Relaxed structures from a DFT study of F at the coincidence interface of Mo(110) with Ta-terminated WC-type TaN(0001)

They can include metastable forms and reference structures, such as a clean host or a free molecule. Learned potentials proposed many of the starting structures, and made any amorphous part.

A slab (FMo89N42Ta56), relaxed in r2SCAN with the first 43 atoms held:
188
Lattice="0 7.7175 0 -13.6428 0 0 0 0 35.09" pbc="T T F"
N -2.921 0.584 13.675
N -5.828 1.098 13.682
N -8.746 1.564 13.696
N -11.68 2.104 13.707
N -0.978 2.755 13.675
N -3.889 3.339 13.678
N -6.8 3.826 13.684
N -9.723 4.302 13.704
N -12.662 4.89 13.697
N -1.952 5.534 13.675
N -4.857 6.083 13.681
N -7.773 6.551 13.688
N -10.701 7.053 13.709
N 0 7.683 13.682
Ta -1.297 1.133 15.141
Ta -12.984 3.204 15.148
Ta -2.275 3.939 15.149
Ta -0.32 6.031 15.143
Ta -11.999 0.39 15.154
Ta -4.219 1.757 15.163
Ta -7.124 2.152 15.162
Ta -10.029 2.562 15.171
Ta -5.192 4.478 15.163
Ta -8.088 4.849 15.164
Ta -11.01 5.319 15.166
Ta -3.247 6.723 15.158
Ta -6.16 7.177 15.162
Ta -9.056 7.554 15.168
Mo -5.319 0.777 17.499
Mo -13.533 0.854 17.535
Mo -8.064 0.914 17.482
Mo -10.793 0.975 17.549
Mo -6.231 3.389 17.485
Mo -0.805 3.413 17.541
Mo -8.98 3.528 17.492
Mo -4.416 5.9 17.528
Mo -7.147 6.01 17.481
Mo -9.89 6.125 17.516
Mo -2.626 0.784 17.587
Mo -3.522 3.332 17.566
Mo -11.696 3.512 17.573
Mo -12.614 6.034 17.56
Mo -1.721 5.962 17.573
Ta -12.003 0.514 6.506
Ta -1.284 1.071 6.501
Ta -4.21 1.624 6.501
Ta -7.134 2.17 6.505
Ta -10.056 2.718 6.508
Ta -12.978 3.272 6.505
Ta -2.26 3.829 6.5
Ta -5.185 4.379 6.502
Ta -8.108 4.925 6.506
Ta -11.03 5.474 6.507
Ta -0.309 6.03 6.503
Ta -3.235 6.586 6.5
Ta -6.16 7.134 6.503
Ta -9.082 7.68 6.507
N -2.911 0.523 7.968
N -5.835 1.071 7.971
N -8.758 1.614 7.976
N -11.68 2.165 7.975
N -0.961 2.725 7.97
N -3.886 3.28 7.968
N -6.809 3.824 7.972
N -9.732 4.368 7.977
N -12.655 4.924 7.974
N -1.936 5.484 7.969
N -4.86 6.035 7.969
N -7.784 6.577 7.974
N -10.706 7.125 7.976
N -13.629 7.683 7.972
Ta -12.007 0.506 9.383
Ta -1.288 1.07 9.376
Ta -4.213 1.625 9.377
Ta -7.136 2.166 9.381
Ta -10.059 2.708 9.386
Ta -12.982 3.266 9.381
Ta -2.263 3.829 9.376
Ta -5.187 4.379 9.378
Ta -8.111 4.918 9.383
Ta -11.033 5.465 9.385
Ta -0.314 6.027 9.379
Ta -3.238 6.587 9.376
Ta -6.162 7.132 9.379
Ta -9.085 7.671 9.385
N -2.914 0.534 10.819
N -5.835 1.074 10.823
N -8.758 1.602 10.832
N -11.682 2.153 10.831
N -0.964 2.729 10.821
N -3.887 3.29 10.819
N -6.809 3.822 10.826
N -9.733 4.354 10.833
N -12.657 4.916 10.827
N -1.939 5.491 10.819
N -4.861 6.042 10.821
N -7.783 6.57 10.829
N -10.707 7.11 10.833
N -13.632 7.681 10.823
Ta -12.009 0.488 12.272
Ta -1.292 1.083 12.262
Ta -4.215 1.648 12.265
Ta -7.134 2.166 12.27
Ta -10.059 2.683 12.277
Ta -12.984 3.258 12.269
Ta -2.267 3.85 12.262
Ta -5.188 4.398 12.267
Ta -8.109 4.907 12.272
Ta -11.034 5.44 12.276
Ta -0.317 6.03 12.265
Ta -3.241 6.611 12.264
Ta -6.161 7.142 12.268
Ta -9.084 7.651 12.275
Mo -4.434 2.129 19.746
Mo -9.874 2.177 19.734
Mo -7.154 2.157 19.709
Mo -8.063 4.74 19.709
Mo -5.342 4.707 19.73
Mo -10.792 4.751 19.745
Mo -8.968 7.319 19.721
Mo -6.249 7.29 19.717
Mo -1.694 2.134 19.785
Mo -12.619 2.168 19.779
Mo -13.527 4.729 19.798
Mo -2.609 4.7 19.768
Mo -11.707 7.321 19.763
Mo -3.523 7.271 19.757
Mo -0.789 7.289 19.798
Mo -13.522 0.873 21.992
Mo -10.789 0.878 21.972
Mo -8.067 0.873 21.956
Mo -5.342 0.857 21.961
Mo -2.618 0.862 21.991
Mo -11.692 3.446 21.98
Mo -8.975 3.448 21.956
Mo -6.255 3.436 21.951
Mo -3.525 3.432 21.985
Mo -0.792 3.445 21.987
Mo -12.605 6.016 21.989
Mo -9.878 6.023 21.968
Mo -7.157 6.01 21.954
Mo -4.433 6.005 21.975
Mo -1.708 6.018 21.988
Mo -1.704 2.144 24.218
Mo -12.61 2.159 24.212
Mo -9.876 2.157 24.202
Mo -7.149 2.158 24.193
Mo -4.434 2.161 24.198
Mo -13.524 4.729 24.206
Mo -10.789 4.733 24.199
Mo -8.056 4.73 24.204
Mo -5.333 4.741 24.206
Mo -2.609 4.729 24.213
Mo -11.698 7.305 24.208
Mo -8.97 7.302 24.194
Mo -6.252 7.304 24.194
Mo -3.525 7.303 24.215
Mo -0.789 7.302 24.217
Mo -10.789 0.872 26.448
Mo -8.053 0.87 26.436
Mo -8.971 3.444 26.432
Mo -6.225 3.437 26.445
Mo -0.794 3.447 26.434
Mo -11.696 3.452 26.44
Mo -3.514 3.451 26.409
Mo -12.611 6.012 26.432
Mo -9.878 6.025 26.443
Mo -7.154 6.013 26.423
Mo -13.522 0.874 26.451
Mo -5.314 0.85 26.454
Mo -2.629 0.878 26.456
Mo -4.436 6.022 26.45
Mo -1.727 6.041 26.452
Mo -7.236 2.201 28.526
Mo -1.722 2.229 28.519
Mo -5.321 4.625 28.519
Mo -2.632 4.68 28.52
Mo -0.708 7.301 28.542
Mo -9.891 2.143 28.573
Mo -4.396 2.117 28.636
Mo -12.594 2.195 28.561
Mo -13.529 4.746 28.556
Mo -10.79 4.768 28.56
Mo -8.072 4.751 28.559
Mo -11.751 7.322 28.57
Mo -8.892 7.291 28.57
Mo -6.276 7.312 28.627
F -4.927 0.564 29.941

A slab (Mo89N42Ta56), relaxed in r2SCAN with the first 43 atoms held:
187
Lattice="0 7.7175 0 -13.6428 0 0 0 0 35.09" pbc="T T F"
N -2.921 0.583 13.675
N -5.828 1.098 13.682
N -8.746 1.564 13.695
N -11.68 2.103 13.707
N -0.977 2.755 13.675
N -3.888 3.339 13.678
N -6.8 3.825 13.684
N -9.723 4.302 13.704
N -12.661 4.889 13.697
N -1.952 5.533 13.675
N -4.857 6.082 13.681
N -7.772 6.551 13.688
N -10.701 7.053 13.709
N 0 7.683 13.682
Ta -1.297 1.132 15.141
Ta -12.984 3.204 15.148
Ta -2.275 3.939 15.149
Ta -0.32 6.031 15.143
Ta -11.999 0.39 15.154
Ta -4.219 1.757 15.163
Ta -7.124 2.152 15.162
Ta -10.029 2.562 15.171
Ta -5.192 4.477 15.163
Ta -8.088 4.848 15.164
Ta -11.01 5.319 15.166
Ta -3.247 6.723 15.158
Ta -6.16 7.177 15.162
Ta -9.056 7.554 15.168
Mo -5.319 0.777 17.5
Mo -13.533 0.854 17.535
Mo -8.063 0.913 17.482
Mo -10.793 0.974 17.549
Mo -6.231 3.389 17.485
Mo -0.805 3.412 17.541
Mo -8.979 3.528 17.492
Mo -4.416 5.9 17.528
Mo -7.146 6.01 17.481
Mo -9.89 6.125 17.516
Mo -2.626 0.784 17.587
Mo -3.522 3.332 17.566
Mo -11.696 3.512 17.573
Mo -12.614 6.034 17.56
Mo -1.721 5.961 17.573
Ta -12.003 0.514 6.506
Ta -1.284 1.071 6.501
Ta -4.21 1.624 6.5
Ta -7.134 2.17 6.504
Ta -10.056 2.718 6.508
Ta -12.978 3.272 6.504
Ta -2.26 3.829 6.5
Ta -5.185 4.379 6.502
Ta -8.108 4.925 6.506
Ta -11.03 5.474 6.507
Ta -0.309 6.03 6.503
Ta -3.235 6.586 6.5
Ta -6.16 7.134 6.503
Ta -9.082 7.68 6.507
N -2.911 0.523 7.968
N -5.835 1.071 7.971
N -8.758 1.614 7.976
N -11.68 2.165 7.975
N -0.961 2.725 7.97
N -3.886 3.28 7.968
N -6.809 3.824 7.972
N -9.732 4.368 7.976
N -12.655 4.924 7.974
N -1.936 5.484 7.968
N -4.86 6.035 7.969
N -7.784 6.577 7.974
N -10.706 7.125 7.976
N -13.629 7.683 7.971
Ta -12.007 0.506 9.383
Ta -1.288 1.07 9.376
Ta -4.213 1.625 9.377
Ta -7.136 2.166 9.381
Ta -10.059 2.708 9.385
Ta -12.982 3.266 9.381
Ta -2.263 3.829 9.376
Ta -5.187 4.379 9.378
Ta -8.111 4.918 9.383
Ta -11.033 5.465 9.385
Ta -0.314 6.027 9.379
Ta -3.238 6.587 9.376
Ta -6.162 7.132 9.379
Ta -9.085 7.671 9.385
N -2.913 0.534 10.819
N -5.835 1.074 10.823
N -8.758 1.602 10.831
N -11.682 2.153 10.831
N -0.964 2.729 10.821
N -3.887 3.29 10.819
N -6.809 3.822 10.825
N -9.733 4.354 10.833
N -12.657 4.916 10.827
N -1.939 5.491 10.819
N -4.861 6.042 10.821
N -7.783 6.57 10.829
N -10.707 7.11 10.833
N -13.632 7.681 10.823
Ta -12.009 0.488 12.272
Ta -1.292 1.083 12.262
Ta -4.215 1.648 12.265
Ta -7.134 2.166 12.27
Ta -10.059 2.683 12.277
Ta -12.984 3.258 12.269
Ta -2.267 3.85 12.262
Ta -5.188 4.397 12.267
Ta -8.109 4.907 12.272
Ta -11.034 5.44 12.276
Ta -0.317 6.03 12.265
Ta -3.241 6.611 12.264
Ta -6.16 7.142 12.268
Ta -9.084 7.651 12.275
Mo -4.435 2.125 19.746
Mo -9.878 2.172 19.733
Mo -7.155 2.153 19.711
Mo -10.794 4.747 19.745
Mo -8.065 4.736 19.709
Mo -5.344 4.704 19.731
Mo -8.97 7.315 19.721
Mo -6.251 7.286 19.716
Mo -1.698 2.13 19.786
Mo -12.622 2.164 19.778
Mo -13.532 4.723 19.799
Mo -2.612 4.696 19.769
Mo -11.711 7.317 19.762
Mo -3.525 7.266 19.76
Mo -0.791 7.285 19.799
Mo -13.529 0.864 21.994
Mo -10.794 0.87 21.972
Mo -8.071 0.866 21.954
Mo -5.346 0.851 21.96
Mo -2.623 0.855 21.993
Mo -11.699 3.437 21.978
Mo -8.979 3.442 21.954
Mo -6.258 3.429 21.95
Mo -3.531 3.425 21.988
Mo -0.797 3.436 21.987
Mo -12.611 6.008 21.989
Mo -9.884 6.016 21.964
Mo -7.16 6.003 21.955
Mo -4.438 5.997 21.975
Mo -1.714 6.007 21.991
Mo -12.618 2.147 24.212
Mo -9.887 2.147 24.194
Mo -1.713 2.135 24.225
Mo -7.158 2.151 24.189
Mo -4.441 2.151 24.204
Mo -13.532 4.717 24.206
Mo -10.796 4.721 24.199
Mo -8.068 4.721 24.196
Mo -5.341 4.732 24.21
Mo -2.614 4.719 24.213
Mo -11.707 7.292 24.205
Mo -8.978 7.293 24.191
Mo -6.257 7.296 24.197
Mo -3.528 7.293 24.218
Mo -0.793 7.291 24.214
Mo -5.328 0.843 26.443
Mo -10.794 0.854 26.445
Mo -8.072 0.869 26.418
Mo -11.704 3.435 26.439
Mo -8.982 3.431 26.431
Mo -6.252 3.437 26.431
Mo -3.53 3.433 26.443
Mo -0.8 3.428 26.445
Mo -12.616 5.997 26.43
Mo -9.888 6.01 26.443
Mo -7.163 6.008 26.44
Mo -4.434 6.007 26.449
Mo -13.529 0.857 26.454
Mo -2.625 0.86 26.456
Mo -1.73 6.022 26.453
Mo -4.461 2.18 28.532
Mo -1.709 2.211 28.533
Mo -5.346 4.661 28.528
Mo -2.594 4.694 28.536
Mo -6.329 7.298 28.54
Mo -0.719 7.287 28.544
Mo -9.879 2.108 28.562
Mo -7.162 2.131 28.555
Mo -12.605 2.179 28.558
Mo -13.532 4.731 28.561
Mo -10.804 4.748 28.562
Mo -8.084 4.683 28.556
Mo -11.742 7.296 28.572
Mo -8.942 7.278 28.57
